Crystal record: ScBSF4 (F-43m)

This crystal was derived from InBSeF4 (F-43m; itself a randomly generated crystal) by replacing Se by S, then replacing In by Sc.

Method
PBEsol: plane-wave DFT (VASP), gave the structure
SevenNet-0: machine-learned potential, relaxed for itself

Computing times, on virtual CPUs of a shared server
Method | k-points | One run
PBEsol (VASP) | 10×10×10 | 1.8 min on 1 CPU
SevenNet-0 | n/a | under 1 s on 1 CPU
One run is the wall time to compute the 7-atom cell from scratch, at fixed geometry with those k-points, plus any analysis of its bands, orbitals and charges, which differs between methods.

A machine-learned potential finds that this structure, once disturbed, distorts and gains at least 423 meV per atom. The formation energy's elemental references include the S8 molecule.

Structure
The crystal is cubic (F-43m). Its primitive cell in extended XYZ format, in Å:
7
Lattice="0 3.4086 3.4086 3.4086 0 3.4086 3.4086 3.4086 0" pbc="T T T"
B 1.704 1.704 1.704
F 0.892 2.517 2.517
F 0.892 0.892 0.892
F 2.517 2.517 0.892
F 2.517 0.892 2.517
S 3.409 3.409 3.409
Sc 5.113 5.113 5.113

Properties
Property | Method and value
Band gap (eV) | PBEsol gives 1.92
Formation energy (eV/atom) | PBEsol gives −2.297, SevenNet-0 gives −2.263
Volume per atom (Å³) | PBEsol gives 11.32, SevenNet-0 gives 12.14
Harmonic-mean hole mass (m_e) | PBEsol gives 1.52

In PBEsol the gap is nearly direct; the valence edge is mainly S p and F p; the conduction edge is mainly Sc d.

Stability
At 0 K, SevenNet-0 finds it unstable, with imaginary vibration at the zone centre (down to 113i cm⁻¹).